Relaxed point defects in Ba2GaSe4 (P21/c)

Each is one defect in a periodic cell, named by the atoms that it adds and removes. Nearby atoms may have rearranged, and its site needn't be the most stable one. Unless it was free, the lattice is the bulk crystal's, which may come from another functional.

One Se vacancy (Ba32Ga16Se63, charge -2), loosely relaxed in r2SCAN+rVV10:
111
Lattice="0 -12.8757 0 -13.2289 0 0.0012 5.1139 0 -19.9756" pbc="T T T"
Se 3.551 -11.368 -19.681
Se -0.035 -8.091 -19.724
Se -0.043 -1.651 -19.719
Se 3.578 -4.94 -19.642
Ba 3.333 -1.694 -19.272
Ba 3.366 -8.151 -19.201
Ba 0.184 -11.318 -18.977
Ba 0.185 -4.889 -18.947
Ga -3.53 -10.79 -17.982
Ga -6.019 -7.624 -17.96
Ga -3.524 -4.354 -17.979
Ga -6.027 -1.163 -18.024
Se -3.755 -8.386 -17.676
Se -3.779 -1.949 -17.658
Se -5.764 -11.645 -17.485
Se -5.741 -5.22 -17.454
Se -7.917 -1.764 -16.802
Se -7.876 -8.235 -16.689
Se 1.789 -9.34 -16.471
Se 1.771 -6.94 -16.481
Se 1.736 -2.9 -16.519
Se 1.724 -0.502 -16.508
Se -1.88 -11.359 -16.363
Se -1.887 -4.909 -16.348
Ba -8.66 -4.903 -16.048
Ba -8.63 -11.431 -15.923
Ba -1.164 -8.136 -15.646
Ba -1.205 -1.701 -15.594
Ba -4.53 -11.426 -14.276
Ba -4.53 -4.848 -14.206
Ba 3.371 -8.152 -13.703
Ba 3.045 -1.74 -13.697
Se -3.679 -8.143 -13.586
Se -7.325 -6.154 -13.405
Se -7.251 -3.033 -13.388
Se -3.686 -1.698 -13.439
Se -7.26 -0.431 -13.363
Se 2.247 -11.425 -13.335
Se -7.225 -10.063 -13.294
Se 2.265 -4.97 -13.284
Se 0.205 -8.4 -12.508
Se 0.136 -1.967 -12.408
Se -1.854 -11.56 -12.252
Se -1.813 -5.169 -12.295
Ga 0.426 -10.785 -11.996
Ga -2.042 -7.581 -11.964
Ga 0.429 -4.379 -11.955
Ga -2.053 -1.083 -11.858
Ba -5.872 -8.076 -11.153
Ba -8.878 -11.383 -10.88
Ba -8.843 -4.846 -10.851
Ba -5.758 -1.638 -10.767
Se -9.225 -8.102 -10.346
Se -5.464 -4.845 -10.277
Se -9.188 -1.689 -10.199
Se 1.056 -11.167 -9.664
Se -2.644 -8.047 -9.714
Se 1.014 -4.729 -9.614
Se -2.609 -1.526 -9.59
Ba 0.808 -7.943 -9.241
Ba 0.836 -1.528 -9.161
Ba -2.24 -11.196 -8.953
Ba -2.354 -4.793 -9.01
Ga -5.943 -11.577 -8.588
Ga -8.626 -8.503 -8.031
Ga -6.057 -5.344 -8.037
Ga -8.567 -2.046 -7.887
Se -6.344 -7.736 -7.761
Se -8.283 -10.862 -7.627
Se -8.267 -4.465 -7.468
Se -6.437 -1.065 -7.524
Se -10.439 -7.876 -6.661
Se -4.393 -11.133 -6.615
Se -10.448 -1.505 -6.56
Se -0.787 -9.155 -6.485
Se -0.807 -6.758 -6.504
Se -0.825 -2.712 -6.468
Se -0.775 -0.312 -6.455
Se -4.39 -4.763 -6.423
Ba -11.21 -11.141 -6.28
Ba -11.272 -4.731 -6.234
Ba -3.767 -1.474 -5.771
Ba -3.755 -8.015 -5.737
Ba -6.906 -11.268 -4.613
Ba -6.911 -4.778 -4.337
Ba 0.625 -7.952 -3.737
Ba 0.638 -1.503 -3.732
Se -6.268 -8.007 -3.628
Se -6.255 -1.568 -3.607
Se -9.812 -12.368 -3.516
Se -9.805 -9.974 -3.506
Se -9.835 -5.969 -3.463
Se -9.843 -3.575 -3.481
Se -0.246 -11.128 -3.338
Se -0.23 -4.699 -3.316
Se -2.396 -1.241 -2.587
Se -2.389 -7.691 -2.543
Se -4.389 -10.968 -2.375
Se -4.351 -4.528 -2.297
Ga -2.126 -11.716 -2.037
Ga -4.608 -8.574 -2.014
Ga -2.09 -5.299 -2.004
Ga -4.591 -2.124 -2.001
Ba -8.284 -8.029 -1.004
Ba -8.283 -1.568 -1.005
Ba -11.477 -11.183 -0.782
Ba -11.47 -4.753 -0.742
Se -11.677 -7.961 -0.354
Se -11.663 -1.515 -0.409
Se -8.084 -11.253 -0.263
Se -8.068 -4.813 -0.264

One Se vacancy (Ba32Ga16Se63, charge -4), relaxed in r2SCAN+rVV10:
111
Lattice="0 -12.8757 0 -13.2289 0 0.0012 5.1139 0 -19.9756" pbc="T T T"
Se -0.022 -8.063 -19.691
Se 3.584 -4.924 -19.651
Se -0.027 -1.623 -19.68
Se 3.583 -11.357 -19.638
Ba 3.342 -8.132 -19.268
Ba 3.375 -1.693 -19.218
Ba 0.206 -4.858 -18.964
Ba 0.197 -11.296 -18.941
Ga -6.055 -7.582 -17.961
Ga -3.516 -4.32 -18.005
Ga -6.042 -1.158 -17.965
Ga -3.512 -10.742 -17.935
Se -3.776 -1.926 -17.659
Se -5.736 -11.63 -17.467
Se -3.82 -8.367 -17.478
Se -5.744 -5.177 -17.489
Se -7.978 -8.173 -16.768
Se -7.901 -1.761 -16.687
Se 1.719 -9.317 -16.482
Se 1.717 -6.919 -16.487
Se 1.785 -2.89 -16.484
Se 1.776 -0.49 -16.481
Se -1.881 -4.891 -16.37
Se -1.863 -11.291 -16.304
Ba -8.643 -11.333 -16.025
Ba -8.643 -4.968 -16.021
Ba -1.158 -1.669 -15.682
Ba -1.169 -8.058 -15.503
Ba -4.508 -11.312 -14.207
Ba -4.479 -4.864 -14.24
Ba 3.124 -8.156 -13.685
Ba 3.364 -1.721 -13.719
Se -3.677 -1.671 -13.619
Se -7.28 -12.644 -13.435
Se -7.1 -9.406 -13.447
Se -7.119 -6.791 -13.439
Se 2.309 -4.976 -13.353
Se -7.263 -3.653 -13.422
Se 2.339 -11.418 -13.339
Se 0.184 -2.022 -12.585
Se 0.113 -8.438 -12.476
Se -1.817 -5.328 -12.434
Se -1.777 -11.607 -12.332
Ga -2.432 -7.884 -12.207
Ga 0.387 -4.442 -12.07
Ga 0.489 -10.793 -12.013
Ga -2.015 -1.139 -11.998
Ba -5.844 -1.659 -11.146
Ba -8.793 -11.303 -10.897
Ba -8.836 -4.933 -10.885
Ba -5.726 -8.086 -10.786
Se -9.171 -1.69 -10.366
Se -5.451 -11.308 -10.269
Se -9.161 -8.128 -10.308
Se -5.507 -4.853 -10.245
Se -2.606 -1.609 -9.755
Se 1.046 -11.18 -9.68
Se -2.619 -8.063 -9.69
Se 0.992 -4.743 -9.73
Ba 0.729 -7.965 -9.283
Ba 0.791 -1.535 -9.298
Ba -2.365 -4.841 -9.097
Ba -2.338 -11.236 -8.995
Ga -6.062 -11.762 -8.025
Ga -8.653 -8.494 -7.977
Ga -6.081 -5.284 -7.99
Ga -8.604 -2.033 -8.034
Se -6.332 -1.284 -7.73
Se -6.426 -7.665 -7.551
Se -8.293 -10.898 -7.515
Se -8.312 -4.429 -7.522
Se -10.541 -7.91 -6.75
Se -10.485 -1.458 -6.776
Se -0.806 -9.16 -6.482
Se -0.798 -6.759 -6.522
Se -0.809 -2.724 -6.531
Se -0.787 -0.324 -6.529
Se -4.435 -11.194 -6.382
Se -4.404 -4.737 -6.398
Ba -11.198 -11.156 -6.059
Ba -11.21 -4.716 -6.064
Ba -3.737 -7.967 -5.722
Ba -3.738 -1.532 -5.698
Ba -7.073 -11.167 -4.255
Ba -7.064 -4.74 -4.277
Ba 0.673 -7.93 -3.73
Ba 0.665 -1.494 -3.739
Se -6.22 -7.959 -3.574
Se -6.217 -1.52 -3.578
Se -9.84 -3.22 -3.452
Se -9.819 -12.704 -3.447
Se -9.834 -9.638 -3.436
Se -9.812 -6.255 -3.449
Se -0.268 -11.111 -3.331
Se -0.267 -4.67 -3.338
Se -2.374 -7.669 -2.556
Se -2.37 -1.237 -2.529
Se -4.364 -10.947 -2.295
Se -4.365 -4.5 -2.31
Ga -2.1 -11.719 -1.991
Ga -4.58 -8.539 -1.975
Ga -2.104 -5.275 -2.004
Ga -4.581 -2.096 -1.964
Ba -8.332 -7.984 -1.013
Ba -8.34 -1.544 -1.043
Ba -11.367 -11.187 -0.892
Ba -11.371 -4.745 -0.899
Se -11.677 -7.959 -0.313
Se -8.02 -4.785 -0.266
Se -11.715 -1.515 -0.318
Se -8.034 -11.201 -0.204

One Se vacancy (Ba32Ga16Se63, charge +1, atomic moments summing to 0.6 μB), relaxed in r2SCAN+rVV10:
111
Lattice="0 -12.8757 0 -13.2289 0 0.0012 5.1139 0 -19.9756" pbc="T T T"
Se -0.05 -1.635 -19.658
Se 3.605 -11.362 -19.639
Se -0.055 -8.074 -19.625
Se 3.605 -4.919 -19.645
Ba 3.383 -8.135 -19.243
Ba 3.375 -1.693 -19.228
Ba 0.235 -11.323 -18.992
Ba 0.242 -4.855 -19.012
Ga -3.486 -4.376 -18.073
Ga -3.492 -10.799 -18.002
Ga -6.045 -7.617 -17.992
Ga -6.03 -1.209 -18.015
Se -5.731 -5.215 -17.559
Se -3.8 -2.006 -17.589
Se -5.714 -11.688 -17.504
Se -3.828 -8.427 -17.516
Se -7.89 -8.2 -16.694
Se -7.865 -1.771 -16.69
Se 1.834 -9.333 -16.487
Se 1.826 -6.937 -16.495
Se 1.791 -2.885 -16.491
Se 1.782 -0.488 -16.496
Se -1.818 -11.336 -16.388
Se -1.835 -4.936 -16.441
Ba -8.657 -11.388 -16.168
Ba -8.672 -4.93 -16.171
Ba -1.067 -8.116 -15.845
Ba -1.132 -1.688 -15.721
Ba -4.514 -4.628 -14.533
Ba -4.451 -11.549 -14.41
Ba 3.331 -8.148 -13.731
Ba 3.21 -1.704 -13.718
Se -3.657 -1.694 -13.552
Se -7.304 -12.675 -13.41
Se -7.157 -10.025 -13.44
Se -7.169 -6.234 -13.449
Se -7.306 -3.581 -13.399
Se 2.318 -11.37 -13.31
Se 2.296 -4.977 -13.35
Se 0.185 -8.462 -12.651
Se -1.898 -5.128 -12.494
Se 0.163 -1.937 -12.545
Se -1.835 -11.545 -12.323
Ga 0.433 -4.326 -12.1
Ga 0.451 -10.884 -11.99
Ga -2.036 -1.07 -11.937
Ga -1.571 -7.281 -11.7
Ba -5.801 -1.652 -10.987
Ba -5.884 -8.075 -10.943
Ba -8.885 -11.364 -10.77
Ba -8.923 -4.895 -10.785
Se -9.173 -8.139 -10.276
Se -9.201 -1.708 -10.292
Se -5.505 -11.275 -10.241
Se -5.548 -4.861 -10.238
Se -2.656 -8.029 -9.848
Se 0.853 -4.813 -9.767
Se 0.979 -11.205 -9.66
Se -2.607 -1.57 -9.706
Ba 0.789 -1.573 -9.221
Ba 0.889 -8.023 -9.149
Ba -2.386 -11.252 -8.98
Ba -2.458 -4.743 -8.977
Ga -6.077 -11.756 -7.997
Ga -6.109 -5.301 -7.984
Ga -8.602 -2.061 -7.959
Ga -8.586 -8.514 -7.926
Se -6.35 -1.279 -7.66
Se -6.34 -7.712 -7.643
Se -8.308 -10.906 -7.459
Se -8.333 -4.461 -7.461
Se -10.429 -7.916 -6.595
Se -0.847 -6.769 -6.556
Se -10.468 -1.487 -6.648
Se -0.866 -9.165 -6.523
Se -0.859 -2.734 -6.504
Se -0.832 -0.339 -6.511
Se -4.413 -11.181 -6.391
Se -4.434 -4.753 -6.379
Ba -11.298 -11.19 -6.206
Ba -11.314 -4.721 -6.217
Ba -3.771 -7.97 -5.589
Ba -3.772 -1.529 -5.63
Ba -6.934 -11.174 -4.296
Ba -6.946 -4.732 -4.286
Ba 0.59 -7.946 -3.759
Ba 0.592 -1.506 -3.744
Se -9.849 -12.385 -3.473
Se -9.868 -9.99 -3.472
Se -6.299 -7.951 -3.511
Se -9.863 -5.938 -3.496
Se -9.879 -3.542 -3.485
Se -6.296 -1.513 -3.537
Se -0.261 -4.693 -3.357
Se -0.251 -11.118 -3.34
Se -2.405 -7.657 -2.5
Se -2.4 -1.218 -2.512
Se -4.338 -10.906 -2.303
Se -4.335 -4.467 -2.322
Ga -2.09 -11.703 -2
Ga -2.092 -5.26 -2.003
Ga -4.619 -8.52 -1.922
Ga -4.615 -2.077 -1.947
Ba -8.309 -1.556 -0.951
Ba -8.314 -8.004 -0.936
Ba -11.479 -11.196 -0.778
Ba -11.485 -4.755 -0.806
Se -11.667 -7.973 -0.361
Se -11.68 -1.536 -0.378
Se -8.048 -11.223 -0.278
Se -8.032 -4.792 -0.34

One Se vacancy (Ba32Ga16Se63, charge -1, atomic moments summing to 0.5 μB), relaxed in r2SCAN+rVV10:
111
Lattice="0 -12.8757 0 -13.2289 0 0.0012 5.1139 0 -19.9756" pbc="T T T"
Se 3.566 -11.364 -19.681
Se -0.034 -8.087 -19.712
Se -0.047 -1.642 -19.725
Se 3.576 -4.931 -19.644
Ba 3.337 -1.694 -19.275
Ba 3.371 -8.142 -19.203
Ba 0.196 -11.313 -18.98
Ba 0.189 -4.885 -18.961
Ga -3.512 -10.792 -18.003
Ga -6.02 -7.636 -17.958
Ga -3.526 -4.363 -17.984
Ga -6.028 -1.168 -18.027
Se -3.757 -8.394 -17.666
Se -3.786 -1.959 -17.655
Se -5.746 -11.65 -17.498
Se -5.743 -5.233 -17.46
Se -7.919 -1.762 -16.807
Se -7.874 -8.261 -16.688
Se 1.797 -9.347 -16.483
Se 1.781 -6.948 -16.483
Se 1.742 -2.897 -16.536
Se 1.728 -0.499 -16.527
Se -1.864 -11.366 -16.384
Se -1.884 -4.918 -16.361
Ba -8.626 -11.44 -15.951
Ba -8.657 -4.908 -16.049
Ba -1.153 -8.139 -15.648
Ba -1.195 -1.712 -15.624
Ba -4.507 -11.418 -14.322
Ba -4.537 -4.859 -14.227
Ba 3.367 -8.162 -13.721
Ba 3.037 -1.741 -13.73
Se -3.664 -8.15 -13.589
Se -3.665 -1.689 -13.473
Se -7.326 -6.195 -13.434
Se -7.263 -3.014 -13.43
Se -7.271 -0.388 -13.379
Se 2.214 -11.432 -13.345
Se -7.215 -10.127 -13.255
Se 2.254 -4.973 -13.315
Se 0.211 -8.389 -12.498
Se 0.135 -1.967 -12.421
Se -1.82 -5.17 -12.297
Se -1.874 -11.545 -12.226
Ga 0.41 -10.772 -11.994
Ga -2.04 -7.582 -11.956
Ga 0.424 -4.382 -11.974
Ga -2.05 -1.077 -11.869
Ba -5.872 -8.031 -11.19
Ba -8.955 -11.391 -10.895
Ba -8.839 -4.855 -10.902
Ba -5.737 -1.696 -10.868
Se -9.207 -8.119 -10.337
Se -5.461 -4.852 -10.294
Se -9.178 -1.687 -10.229
Se 1.057 -11.167 -9.657
Se -2.647 -8.061 -9.707
Se 1.024 -4.725 -9.633
Se -2.627 -1.506 -9.598
Ba 0.816 -7.937 -9.238
Ba 0.829 -1.533 -9.182
Ba -2.352 -4.791 -9.025
Ba -2.187 -11.192 -8.933
Ga -6.089 -11.741 -8.143
Ga -6.057 -5.334 -8.056
Ga -8.59 -8.454 -8.032
Ga -8.611 -2.073 -7.932
Se -6.309 -7.738 -7.77
Se -8.301 -10.864 -7.585
Se -6.371 -1.237 -7.617
Se -8.277 -4.476 -7.496
Se -10.418 -7.912 -6.658
Se -10.436 -1.483 -6.577
Se -4.4 -11.144 -6.548
Se -0.804 -9.144 -6.461
Se -0.798 -6.749 -6.511
Se -0.813 -2.716 -6.481
Se -0.777 -0.318 -6.454
Se -4.404 -4.741 -6.438
Ba -11.258 -11.147 -6.243
Ba -11.267 -4.736 -6.24
Ba -3.75 -7.939 -5.706
Ba -3.737 -1.516 -5.712
Ba -6.925 -11.182 -4.415
Ba -6.922 -4.751 -4.335
Ba 0.622 -7.932 -3.716
Ba 0.638 -1.513 -3.718
Se -6.272 -7.972 -3.604
Se -6.271 -1.527 -3.611
Se -9.823 -12.361 -3.509
Se -9.835 -9.967 -3.489
Se -9.835 -5.96 -3.477
Se -9.848 -3.567 -3.483
Se -0.232 -11.123 -3.351
Se -0.232 -4.689 -3.318
Se -2.394 -1.227 -2.582
Se -2.388 -7.673 -2.547
Se -4.351 -10.934 -2.374
Se -4.343 -4.499 -2.324
Ga -2.096 -11.71 -2.033
Ga -4.6 -8.543 -1.997
Ga -2.09 -5.283 -1.999
Ga -4.602 -2.101 -2.005
Ba -8.296 -8.014 -0.978
Ba -8.294 -1.573 -0.988
Ba -11.479 -11.178 -0.771
Ba -11.472 -4.751 -0.74
Se -11.679 -7.959 -0.354
Se -11.668 -1.513 -0.414
Se -8.069 -11.25 -0.288
Se -8.068 -4.808 -0.272

One interstitial Ba atom (Ba33Ga16Se64, charge +2), relaxed in r2SCAN+rVV10:
113
Lattice="0 -12.8757 0 -13.2289 0 0.0012 5.1139 0 -19.9756" pbc="T T T"
Se -0.109 -8.064 -19.681
Se -0.124 -1.602 -19.667
Se 3.538 -11.336 -19.619
Se 3.515 -4.895 -19.645
Ba 3.331 -8.12 -19.283
Ba 3.31 -1.665 -19.252
Ba 0.117 -4.85 -19.188
Ba 0.184 -11.285 -19.078
Ga -3.6 -10.762 -18.15
Ga -3.709 -4.275 -18.235
Ga -6.124 -7.597 -18.044
Ga -6.136 -1.123 -18.043
Se -3.892 -1.924 -17.763
Se -3.882 -8.385 -17.737
Se -5.777 -11.625 -17.506
Se -5.811 -5.203 -17.53
Se -7.94 -8.166 -16.678
Se -2.07 -4.971 -16.659
Se -7.934 -1.738 -16.674
Se -1.919 -11.369 -16.555
Se 1.747 -6.942 -16.607
Se 1.737 -2.919 -16.583
Se 1.733 -9.322 -16.367
Ba -8.74 -11.36 -16.268
Ba -8.687 -4.917 -16.252
Se 1.696 -0.536 -16.302
Ba -1.296 -8.347 -15.882
Ba -1.324 -1.545 -15.908
Ba 0.181 -4.995 -14.711
Ba -4.374 -11.313 -14.359
Ba -4.4 -4.876 -14.329
Ba 3.286 -8.153 -13.679
Ba 3.282 -1.688 -13.651
Se -3.656 -8.049 -13.628
Se -3.659 -1.681 -13.65
Se -7.267 -12.527 -13.502
Se -7.253 -10.136 -13.513
Se -7.261 -3.694 -13.465
Se 2.365 -11.377 -13.418
Se -7.275 -6.084 -13.45
Se 2.535 -4.948 -12.873
Se 0.182 -8.34 -12.68
Se 0.224 -2.069 -12.611
Se -1.718 -11.597 -12.461
Se -1.702 -5.096 -12.161
Ga 0.5 -10.763 -12.123
Ga -1.985 -1.11 -12.052
Ga -2.014 -7.542 -11.986
Ga 0.58 -4.285 -11.601
Ba -5.69 -8.058 -10.978
Ba -5.68 -1.605 -10.988
Ba -8.873 -11.319 -10.774
Ba -8.665 -4.891 -10.52
Se -9.111 -8.112 -10.367
Se -5.477 -11.253 -10.328
Se -9.108 -1.672 -10.317
Se -5.388 -4.801 -10.226
Se 1.046 -11.091 -9.786
Se -2.502 -1.55 -9.795
Se -2.546 -7.976 -9.739
Se 1.092 -4.64 -9.371
Ba 0.83 -7.908 -9.28
Ba 0.848 -1.408 -9.209
Ba -2.351 -11.183 -9.07
Ba -2.343 -4.725 -8.871
Ga -6.039 -11.681 -8.059
Ga -8.565 -8.442 -8.005
Ga -6.009 -5.237 -7.959
Ga -8.544 -1.964 -7.952
Se -6.317 -7.641 -7.698
Se -6.287 -1.199 -7.701
Se -8.27 -10.837 -7.523
Se -8.219 -4.345 -7.365
Se -10.426 -7.832 -6.72
Se -10.41 -1.393 -6.656
Se -0.819 -9.141 -6.571
Se -4.384 -11.115 -6.457
Se -0.802 -6.75 -6.529
Se -0.827 -2.591 -6.509
Se -0.819 -0.198 -6.55
Ba -11.269 -11.074 -6.288
Se -4.375 -4.694 -6.332
Ba -11.286 -4.653 -6.198
Ba -3.744 -7.943 -5.665
Ba -3.749 -1.442 -5.638
Ba -6.953 -11.113 -4.375
Ba -6.956 -4.686 -4.279
Ba 0.565 -7.894 -3.78
Ba 0.571 -1.411 -3.771
Se -6.3 -7.906 -3.582
Se -6.301 -1.445 -3.575
Se -9.888 -12.303 -3.549
Se -9.903 -9.91 -3.524
Se -9.897 -5.89 -3.507
Se -9.915 -3.492 -3.497
Se -0.32 -4.617 -3.389
Se -0.292 -11.048 -3.328
Se -2.435 -7.611 -2.529
Se -2.421 -1.165 -2.504
Se -4.367 -10.873 -2.358
Se -4.352 -4.387 -2.379
Ga -2.125 -11.649 -2.009
Ga -4.648 -8.49 -1.979
Ga -2.131 -5.221 -2.033
Ga -4.645 -2.002 -1.965
Ba -8.378 -7.969 -1.056
Ba -8.389 -1.497 -1.076
Ba -11.516 -11.143 -0.814
Ba -11.583 -4.708 -0.842
Se -8.095 -11.194 -0.396
Se -11.78 -7.921 -0.4
Se -8.14 -4.746 -0.445
Se -11.794 -1.478 -0.397

One interstitial Ba atom (Ba33Ga16Se64, charge +1, atomic moments summing to 0.6 μB), loosely relaxed in r2SCAN+rVV10:
113
Lattice="0 -12.8757 0 -13.2289 0 0.0012 5.1139 0 -19.9756" pbc="T T T"
Se 3.578 -11.329 -19.667
Se -0.119 -8.057 -19.69
Se 3.542 -4.889 -19.667
Se -0.133 -1.607 -19.685
Ba 3.305 -8.124 -19.239
Ba 3.288 -1.649 -19.22
Ba 0.215 -11.289 -19.051
Ba 0.166 -4.852 -19.113
Ga -3.614 -10.748 -18.153
Ga -3.722 -4.265 -18.238
Ga -6.105 -7.585 -18.035
Ga -6.123 -1.108 -18.042
Se -3.879 -1.912 -17.752
Se -3.861 -8.369 -17.726
Se -5.793 -11.607 -17.519
Se -5.832 -5.185 -17.535
Se -7.923 -8.165 -16.677
Se -2.101 -4.979 -16.662
Se -7.92 -1.741 -16.681
Se -1.948 -11.364 -16.56
Se 1.741 -6.904 -16.588
Se 1.738 -2.949 -16.58
Se 1.721 -9.516 -16.492
Se 1.687 -0.311 -16.468
Ba -8.759 -11.36 -16.281
Ba -8.745 -4.919 -16.285
Ba -1.226 -8.359 -15.887
Ba -1.249 -1.526 -15.923
Ba 0.169 -4.968 -14.74
Ba -4.383 -11.314 -14.367
Ba -4.417 -4.871 -14.347
Ba 3.239 -8.191 -13.776
Ba 3.225 -1.644 -13.776
Se -3.645 -1.678 -13.656
Se -3.646 -8.049 -13.634
Se -7.279 -12.526 -13.492
Se -7.261 -10.133 -13.505
Se -7.306 -6.078 -13.459
Se -7.294 -3.684 -13.474
Se 2.407 -11.378 -13.277
Se 2.539 -4.955 -12.85
Se 0.185 -8.363 -12.643
Se 0.224 -2.056 -12.583
Se -1.718 -11.593 -12.439
Ga 0.506 -10.777 -12.06
Se -1.715 -5.097 -12.149
Ga -2.014 -7.542 -11.986
Ga -1.988 -1.107 -12.043
Ga 0.571 -4.296 -11.615
Ba -5.701 -8.051 -10.997
Ba -5.69 -1.601 -11.007
Ba -8.857 -11.318 -10.736
Ba -8.663 -4.886 -10.534
Se -9.114 -8.106 -10.362
Se -5.472 -11.247 -10.314
Se -9.116 -1.677 -10.324
Se -5.393 -4.797 -10.235
Se -2.515 -1.551 -9.784
Se 1.03 -11.089 -9.708
Se -2.554 -7.975 -9.735
Se 1.093 -4.643 -9.379
Ba 0.831 -7.908 -9.267
Ba 0.848 -1.409 -9.207
Ba -2.348 -11.183 -9.057
Ba -2.346 -4.727 -8.876
Ga -6.04 -11.682 -8.047
Ga -8.564 -8.434 -8.009
Ga -6.016 -5.242 -7.97
Ga -8.545 -1.971 -7.971
Se -6.308 -7.645 -7.701
Se -6.286 -1.203 -7.709
Se -8.261 -10.825 -7.491
Se -8.221 -4.352 -7.369
Se -10.422 -7.834 -6.708
Se -10.405 -1.4 -6.659
Se -0.822 -9.131 -6.557
Se -0.804 -6.739 -6.518
Se -0.825 -2.608 -6.503
Se -0.817 -0.215 -6.54
Se -4.383 -11.119 -6.443
Ba -11.274 -11.079 -6.285
Se -4.383 -4.698 -6.338
Ba -11.281 -4.658 -6.196
Ba -3.743 -7.94 -5.649
Ba -3.748 -1.448 -5.639
Ba -6.945 -11.118 -4.348
Ba -6.951 -4.693 -4.269
Ba 0.567 -7.899 -3.767
Ba 0.571 -1.424 -3.76
Se -9.884 -12.309 -3.552
Se -6.3 -7.913 -3.582
Se -6.302 -1.459 -3.586
Se -9.899 -9.914 -3.526
Se -9.892 -5.893 -3.509
Se -9.909 -3.495 -3.499
Se -0.283 -11.063 -3.363
Se -0.314 -4.627 -3.395
Se -2.428 -7.619 -2.518
Se -2.42 -1.177 -2.508
Se -4.359 -10.877 -2.355
Se -4.361 -4.408 -2.354
Ga -2.113 -11.657 -2.027
Ga -4.646 -8.493 -1.973
Ga -2.129 -5.224 -2.034
Ga -4.646 -2.018 -1.969
Ba -8.381 -1.503 -1.062
Ba -8.371 -7.964 -1.04
Ba -11.521 -11.144 -0.822
Ba -11.574 -4.709 -0.838
Se -8.103 -11.192 -0.398
Se -11.772 -7.923 -0.392
Se -8.131 -4.746 -0.44
Se -11.784 -1.48 -0.398

One interstitial Ga atom (Ba32Ga17Se64, charge +1), relaxed in r2SCAN+rVV10:
113
Lattice="0 -12.8757 0 -13.2289 0 0.0012 5.1139 0 -19.9756" pbc="T T T"
Se -0.03 -8.058 -19.697
Se 0.012 -1.62 -19.658
Se 3.632 -11.352 -19.623
Se 3.63 -4.892 -19.645
Ba 3.343 -8.114 -19.32
Ba 3.415 -1.676 -19.209
Ba 0.224 -11.284 -19.002
Ba 0.229 -4.863 -18.997
Ga -5.988 -7.576 -18.093
Ga -5.795 -1.057 -18.108
Ga -3.458 -10.73 -18.034
Ga -3.465 -4.344 -18.047
Se -3.619 -1.913 -17.785
Se -3.753 -8.348 -17.657
Se -5.694 -11.589 -17.492
Se -5.699 -5.185 -17.509
Se -7.881 -8.189 -16.875
Se -7.482 -1.835 -16.592
Se 1.779 -9.313 -16.521
Se 1.767 -6.921 -16.513
Se 1.909 -2.889 -16.483
Se 1.904 -0.493 -16.474
Se -1.839 -11.313 -16.392
Se -1.841 -4.879 -16.392
Ba -8.662 -11.233 -16.156
Ba -8.655 -5.085 -16.133
Ba -1.097 -1.656 -15.78
Ba -1.156 -8.101 -15.649
Ga -6.379 -1.689 -14.431
Ba -4.455 -11.156 -14.316
Ba -4.447 -5.141 -14.309
Se -3.88 -1.728 -13.833
Ba 3.01 -8.147 -13.671
Ba 3.131 -1.717 -13.624
Se -7.297 -12.624 -13.452
Se -7.23 -9.364 -13.498
Se -3.647 -8.17 -13.488
Se -7.247 -6.902 -13.492
Se -7.264 -3.643 -13.433
Se 2.334 -11.412 -13.308
Se 2.328 -4.942 -13.307
Se 0.018 -2.045 -12.62
Se 0.126 -8.478 -12.465
Se -1.829 -11.621 -12.401
Se -1.81 -5.203 -12.328
Ga 0.457 -10.866 -12
Ga 0.431 -4.431 -12.012
Ga -2.118 -1.088 -11.997
Ga -2.037 -7.578 -11.872
Ba -5.818 -1.671 -10.894
Ba -8.879 -11.288 -10.768
Ba -5.724 -8.105 -10.822
Ba -8.877 -4.951 -10.773
Se -5.516 -11.32 -10.295
Se -5.512 -4.869 -10.274
Se -9.169 -1.688 -10.325
Se -9.182 -8.124 -10.24
Se -2.675 -1.606 -9.79
Se 0.994 -11.2 -9.67
Se 1.014 -4.745 -9.683
Se -2.587 -8.025 -9.623
Ba 0.775 -1.54 -9.281
Ba 0.807 -7.977 -9.195
Ba -2.383 -11.23 -9.024
Ba -2.368 -4.799 -9.009
Ga -6.08 -11.732 -8.027
Ga -6.074 -5.287 -8.009
Ga -8.609 -2.039 -7.972
Ga -8.612 -8.472 -7.913
Se -6.382 -7.66 -7.562
Se -6.367 -1.245 -7.626
Se -8.294 -10.876 -7.466
Se -8.3 -4.427 -7.486
Se -10.494 -1.456 -6.708
Se -10.47 -7.903 -6.602
Se -0.852 -2.71 -6.558
Se -0.833 -0.315 -6.577
Se -0.829 -9.149 -6.487
Se -0.809 -6.752 -6.508
Se -4.397 -11.169 -6.44
Se -4.39 -4.712 -6.429
Ba -11.294 -4.706 -6.253
Ba -11.293 -11.153 -6.244
Ba -3.739 -7.949 -5.68
Ba -3.738 -1.511 -5.651
Ba -6.898 -11.17 -4.323
Ba -6.9 -4.729 -4.334
Ba 0.639 -7.916 -3.764
Ba 0.624 -1.479 -3.811
Se -6.247 -7.953 -3.576
Se -6.216 -1.502 -3.563
Se -9.825 -12.385 -3.501
Se -9.836 -9.99 -3.519
Se -9.824 -5.884 -3.529
Se -9.835 -3.489 -3.515
Se -0.225 -11.112 -3.343
Se -0.219 -4.643 -3.347
Se -2.369 -7.62 -2.564
Se -2.335 -1.226 -2.488
Se -4.297 -10.905 -2.321
Se -4.317 -4.461 -2.318
Ga -2.056 -11.703 -1.998
Ga -4.572 -8.506 -1.98
Ga -2.063 -5.228 -2.019
Ga -4.559 -2.074 -1.949
Ba -8.253 -1.546 -1.059
Ba -8.272 -7.983 -1.018
Ba -11.45 -11.14 -0.808
Ba -11.434 -4.714 -0.81
Se -11.637 -7.914 -0.455
Se -8.044 -11.22 -0.307
Se -8.023 -4.786 -0.326
Se -11.689 -1.481 -0.35
